Relaxed crystal structures

BaSrCo2O6 (P-6m2), relaxed in r2SCAN:
{"group": "P-6m2", "cell": {"a": 5.536, "c": 4.68}, "sites": [["Ba", "1a", 0, 0, 0], ["Sr", "1d", "1/3", "2/3", 0.5], ["Co", "2i", "2/3", "1/3", 0.245], ["O", "3j", 0.5138, 0.4862, 0], ["O", "3k", 0.8162, 0.1838, 0.5]]}

BaSrNi2O6 (P-6m2), no spin, relaxed in r2SCAN:
{"group": "P-6m2", "cell": {"a": 5.527, "c": 4.759}, "sites": [["Ba", "1a", 0, 0, 0], ["Sr", "1d", "1/3", "2/3", 0.5], ["Ni", "2i", "2/3", "1/3", 0.2498], ["O", "3j", 0.5164, 0.4836, 0], ["O", "3k", 0.8162, 0.1838, 0.5]]}

BaIrO3 (Cmcm), relaxed in r2SCAN:
{"group": "Cmcm", "cell": {"a": 5.742, "b": 9.925, "c": 14.4}, "sites": [["Ba", "4c", 0, 0.0017, 0.25], ["Ba", "8f", 0, 0.3301, 0.5943], ["Ir", "4a", 0, 0, 0], ["Ir", "8f", 0, 0.3335, 0.1548], ["O", "4c", 0, 0.4799, 0.25], ["O", "8f", 0, 0.1798, 0.0602], ["O", "8g", 0.2233, 0.2543, 0.25], ["O", "16h", 0.2438, 0.0606, 0.5896]]}
